Relaxed structures: Fm-3m NaBr(100) on P4/nmm LaOBr(001)

5 cells of NaBr(100) on 5 of LaOBr(001), with [03-1] along [120]; the film is strained by −0.5% and −0.5% in the plane and +0.4% along its normal. The learned potential PET-MAD placed the film on the substrate, for up to three pairs of terminations. DFT then relaxed up to 6 Å on each side of the interface, with the rest of the substrate held and the rest of the film rigid, and the same atoms of each slab alone.

The interface (65 Br, 30 La, 35 Na and 30 O atoms), relaxed in r2SCAN+rVV10:
160
Lattice="4.1433 8.2866 0 -8.2866 4.1433 0 0 0 56" pbc="T T F"
Br -6.216 4.146 7.31
Br -2.073 4.146 7.31
Br 2.07 4.146 7.31
Br -2.073 8.29 7.31
Br 2.07 8.29 7.31
La -4.14 2.072 8.898
La 0.003 2.072 8.898
La -4.14 6.215 8.898
La 0.003 6.215 8.898
La -4.14 10.358 8.898
O -2.067 2.072 10.093
O -8.28 4.145 10.095
O -4.136 4.145 10.095
O 0.007 4.145 10.095
O -6.21 6.216 10.093
O -2.067 6.216 10.093
O 2.076 6.216 10.093
O -4.136 8.289 10.095
O 0.007 8.289 10.095
O -2.067 10.359 10.093
La -6.214 4.146 11.296
La -2.071 4.146 11.296
La 2.073 4.146 11.296
La -2.07 8.289 11.296
La 2.073 8.289 11.296
Br -4.143 2.072 12.787
Br 0 2.072 12.787
Br -4.143 6.215 12.787
Br 0 6.215 12.787
Br -4.143 10.358 12.787
Br -6.215 4.143 14.812
Br -2.072 4.143 14.812
Br 2.072 4.143 14.812
Br -2.072 8.287 14.812
Br 2.072 8.287 14.812
La -4.143 2.072 16.306
La 0 2.072 16.306
La -4.143 6.215 16.306
La 0 6.215 16.306
La -4.143 10.358 16.306
O 0 0 17.5
O -2.072 2.072 17.5
O -4.143 4.143 17.5
O 0 4.143 17.5
O -6.215 6.215 17.5
O -2.072 6.215 17.5
O 2.072 6.215 17.5
O -4.143 8.287 17.5
O 0 8.287 17.5
O -2.072 10.358 17.5
La -6.215 4.143 18.695
La -2.072 4.143 18.695
La 2.072 4.143 18.695
La -2.072 8.287 18.695
La 2.072 8.287 18.695
Br -4.143 2.072 20.188
Br 0 2.072 20.188
Br -4.143 6.215 20.188
Br 0 6.215 20.188
Br -4.143 10.358 20.188
Br -6.215 4.143 22.213
Br -2.072 4.143 22.213
Br 2.072 4.143 22.213
Br -2.072 8.287 22.213
Br 2.072 8.287 22.213
La -4.142 2.071 23.703
La 0 2.071 23.704
La -4.142 6.213 23.704
La 0.002 6.215 23.705
La -4.141 10.357 23.704
O -2.064 2.073 24.886
O -8.286 4.142 24.899
O -4.143 4.148 24.881
O 0.006 4.148 24.909
O -6.219 6.219 24.906
O -2.068 6.214 24.899
O 2.078 6.21 24.909
O -4.146 8.28 24.904
O 0.006 8.281 24.886
O -2.075 10.355 24.881
La -6.213 4.139 26.087
La -2.073 4.142 26.085
La -6.211 8.285 26.084
La -2.066 8.286 26.088
La 2.073 8.289 26.089
Br -4.147 2.081 27.569
Br -0.06 2.071 27.669
Br -4.153 6.152 27.656
Br 0.014 6.284 27.673
Br -4.07 10.337 27.658
Br -0.757 4.423 30.843
Br -6.498 5.253 30.825
Br -3.187 7.809 30.841
Br 2.547 6.965 30.858
Na -1.13 1.556 30.965
Na -3.633 4.88 30.975
Na -0.315 7.342 30.956
Na -6.113 8.184 30.993
Na -2.809 10.67 30.96
Br 0.108 10.249 31.076
Na -0.739 4.444 33.842
Na -6.52 5.271 33.84
Na 2.575 6.949 33.844
Na -3.204 7.78 33.842
Br -1.121 1.552 33.884
Br -3.629 4.888 33.885
Br -0.319 7.333 33.884
Br -6.114 8.179 33.864
Na 0.1 10.252 33.92
Br -2.819 10.672 33.881
Na -1.145 1.554 36.827
Br -0.73 4.454 36.827
Na -3.631 4.869 36.827
Br -6.531 5.283 36.827
Br 2.584 6.94 36.827
Na -0.316 7.355 36.827
Br -3.216 7.769 36.827
Na -6.117 8.183 36.827
Br 0.098 10.255 36.827
Na -2.802 10.669 36.827
Br -1.145 1.554 39.785
Na -0.73 4.454 39.785
Br -3.631 4.869 39.785
Na -6.531 5.283 39.785
Na 2.584 6.94 39.785
Br -0.316 7.355 39.785
Na -3.216 7.769 39.785
Br -6.117 8.183 39.785
Na 0.098 10.255 39.785
Br -2.802 10.669 39.785
Na -1.145 1.554 42.743
Br -0.73 4.454 42.743
Na -3.631 4.869 42.743
Br -6.531 5.283 42.743
Br 2.584 6.94 42.743
Na -0.316 7.355 42.743
Br -3.216 7.769 42.743
Na -6.117 8.183 42.743
Br 0.098 10.255 42.743
Na -2.802 10.669 42.743
Br -1.141 1.552 45.683
Na -0.719 4.458 45.719
Br -3.628 4.867 45.683
Na -6.52 5.287 45.719
Na 2.595 6.944 45.719
Br -0.313 7.353 45.683
Na -3.205 7.773 45.719
Br -6.114 8.181 45.683
Na 0.109 10.259 45.719
Br -2.799 10.668 45.683
Na -1.139 1.553 48.586
Na -3.625 4.868 48.586
Na -0.31 7.354 48.586
Na -6.111 8.182 48.586
Na -2.796 10.668 48.586
Br -0.725 4.451 48.72
Br -6.526 5.279 48.72
Br 2.589 6.937 48.72
Br -3.211 7.765 48.72
Br 0.103 10.251 48.72

The strained slab of Fm-3m NaBr(100) alone (35 Br and 35 Na atoms), relaxed in r2SCAN+rVV10:
70
Lattice="4.1433 8.2866 0 -8.2866 4.1433 0 0 0 32" pbc="T T F"
Br -0.726 4.454 7.066
Br -6.533 5.284 7.07
Br 2.592 6.941 7.069
Br -3.215 7.767 7.07
Br 0.099 10.253 7.07
Na -1.138 1.556 7.202
Na -3.633 4.865 7.201
Na -0.312 7.355 7.203
Na -6.116 8.188 7.205
Na -2.808 10.664 7.209
Br -1.147 1.555 10.102
Na -0.737 4.454 10.057
Br -3.633 4.87 10.099
Na -6.529 5.286 10.061
Na 2.586 6.942 10.061
Br -0.315 7.355 10.099
Na -3.215 7.768 10.059
Br -6.116 8.181 10.1
Na 0.095 10.255 10.059
Br -2.802 10.669 10.101
Na -1.148 1.556 13.041
Br -0.734 4.456 13.041
Na -3.634 4.871 13.041
Br -6.535 5.285 13.041
Br 2.581 6.942 13.041
Na -0.32 7.357 13.041
Br -3.22 7.771 13.041
Na -6.12 8.185 13.041
Br 0.095 10.257 13.041
Na -2.806 10.671 13.041
Br -1.148 1.556 15.999
Na -0.734 4.456 15.999
Br -3.634 4.871 15.999
Na -6.535 5.285 15.999
Na 2.581 6.942 15.999
Br -0.32 7.357 15.999
Na -3.22 7.771 15.999
Br -6.12 8.185 15.999
Na 0.095 10.257 15.999
Br -2.806 10.671 15.999
Na -1.148 1.556 18.957
Br -0.734 4.456 18.957
Na -3.634 4.871 18.957
Br -6.535 5.285 18.957
Br 2.581 6.942 18.957
Na -0.32 7.357 18.957
Br -3.22 7.771 18.957
Na -6.12 8.185 18.957
Br 0.095 10.257 18.957
Na -2.806 10.671 18.957
Br -1.145 1.554 21.897
Na -0.723 4.46 21.933
Br -3.631 4.869 21.897
Na -6.523 5.289 21.933
Na 2.592 6.946 21.933
Br -0.316 7.355 21.897
Na -3.209 7.775 21.933
Br -6.117 8.184 21.897
Na 0.106 10.261 21.933
Br -2.802 10.669 21.897
Na -1.142 1.555 24.8
Na -3.628 4.87 24.8
Na -0.314 7.356 24.8
Na -6.114 8.184 24.8
Na -2.8 10.67 24.8
Br -0.729 4.453 24.934
Br -6.529 5.281 24.934
Br 2.586 6.939 24.934
Br -3.215 7.767 24.934
Br 0.1 10.253 24.934
